Relaxed crystal structures

KBaSb (F-43m), relaxed in r2SCAN:
{"group": "F-43m", "cell": {"a": 8.247}, "sites": [["K", "4a", 0, 0, 0], ["Sb", "4c", 0.25, 0.25, 0.25], ["Ba", "4b", 0.5, 0.5, 0.5]]}

GaSbTe (Pnma), relaxed in r2SCAN:
{"group": "Pnma", "cell": {"a": 11.702, "b": 4.114, "c": 16.595}, "sites": [["Ga", "4c", 0.6608, 0.25, 0.2407], ["Ga", "4c", 0.8728, 0.75, 0.3532], ["Te", "4c", 0.7983, 0.75, 0.2022], ["Te", "4c", 0.0126, 0.25, 0.382], ["Sb", "4c", 0.5725, 0.25, 0.3889], ["Sb", "4c", 0.7065, 0.75, 0.4607]]}

AgZnSb (P-43m), relaxed in r2SCAN:
{"group": "P-43m", "cell": {"a": 6.283}, "sites": [["Ag", "1a", 0, 0, 0], ["Ag", "3d", 0.5, 0, 0], ["Zn", "4e", 0.2677, 0.2677, 0.2677], ["Sb", "4e", 0.7152, 0.7152, 0.7152]]}

MgAgSb (P-43m), relaxed in r2SCAN:
{"group": "P-43m", "cell": {"a": 6.453}, "sites": [["Ag", "1a", 0, 0, 0], ["Ag", "3d", 0.5, 0, 0], ["Mg", "4e", 0.2765, 0.2765, 0.2765], ["Sb", "4e", 0.7337, 0.7337, 0.7337]]}

MgCuSb (I-4c2), relaxed in r2SCAN:
{"group": "I-4c2", "cell": {"a": 8.766, "c": 12.273}, "sites": [["Mg", "16i", 0.9822, 0.2727, 0.1155], ["Cu", "4a", 0, 0, 0.25], ["Cu", "4b", 0, 0, 0], ["Cu", "8e", 0.2259, 0.2259, 0.25], ["Sb", "16i", 0.2453, 0.4813, 0.1226]]}

MgAuSb (I-4c2), relaxed in r2SCAN:
{"group": "I-4c2", "cell": {"a": 9.128, "c": 12.738}, "sites": [["Mg", "16i", 0.9756, 0.259, 0.1217], ["Au", "4a", 0, 0, 0.25], ["Au", "4b", 0, 0, 0], ["Au", "8e", 0.2237, 0.2237, 0.25], ["Sb", "16i", 0.2248, 0.4791, 0.1127]]}

CdSbAs (I212121), relaxed in r2SCAN:
{"group": "I2_12_12_1", "cell": {"a": 8.801, "b": 7.894, "c": 4.904}, "sites": [["As", "4a", 0.0664, 0, 0.25], ["Sb", "4b", 0.25, 0.7864, 0], ["Cd", "4c", 0, 0.25, 0.8848]]}

NaCdSb (P-43m), relaxed in r2SCAN:
{"group": "P-43m", "cell": {"a": 6.904}, "sites": [["Cd", "1a", 0, 0, 0], ["Cd", "3d", 0.5, 0, 0], ["Na", "4e", 0.3007, 0.3007, 0.3007], ["Sb", "4e", 0.7555, 0.7555, 0.7555]]}

BaAgSb (P63/mmc), relaxed in r2SCAN:
{"group": "P6_3/mmc", "cell": {"a": 4.865, "c": 9.318}, "sites": [["Ba", "2a", 0, 0, 0], ["Ag", "2c", "1/3", "2/3", 0.25], ["Sb", "2d", "1/3", "2/3", 0.75]]}

PtSbAs (P213), relaxed in r2SCANh:
{"group": "P2_13", "cell": {"a": 6.236}, "sites": [["Pt", "4a", 0.9913, 0.9913, 0.9913], ["Sb", "4a", 0.6198, 0.6198, 0.6198], ["As", "4a", 0.3792, 0.3792, 0.3792]]}

PtSbP (P213), relaxed in r2SCANh:
{"group": "P2_13", "cell": {"a": 6.096}, "sites": [["Pt", "4a", 0.9825, 0.9825, 0.9825], ["Sb", "4a", 0.6183, 0.6183, 0.6183], ["P", "4a", 0.3818, 0.3818, 0.3818]]}

PtSbAs (Pca21), relaxed in r2SCANh:
{"group": "Pca2_1", "cell": {"a": 6.239, "b": 6.233, "c": 6.24}, "sites": [["Pt", "4a", 0.9919, 0.2619, 0], ["Sb", "4a", 0.6178, 0.8648, 0.6149], ["As", "4a", 0.3775, 0.625, 0.3744]]}

PtSbAs (P213), relaxed in r2SCAN:
{"group": "P2_13", "cell": {"a": 6.26}, "sites": [["Pt", "4a", 0.9912, 0.9912, 0.9912], ["Sb", "4a", 0.6199, 0.6199, 0.6199], ["As", "4a", 0.379, 0.379, 0.379]]}
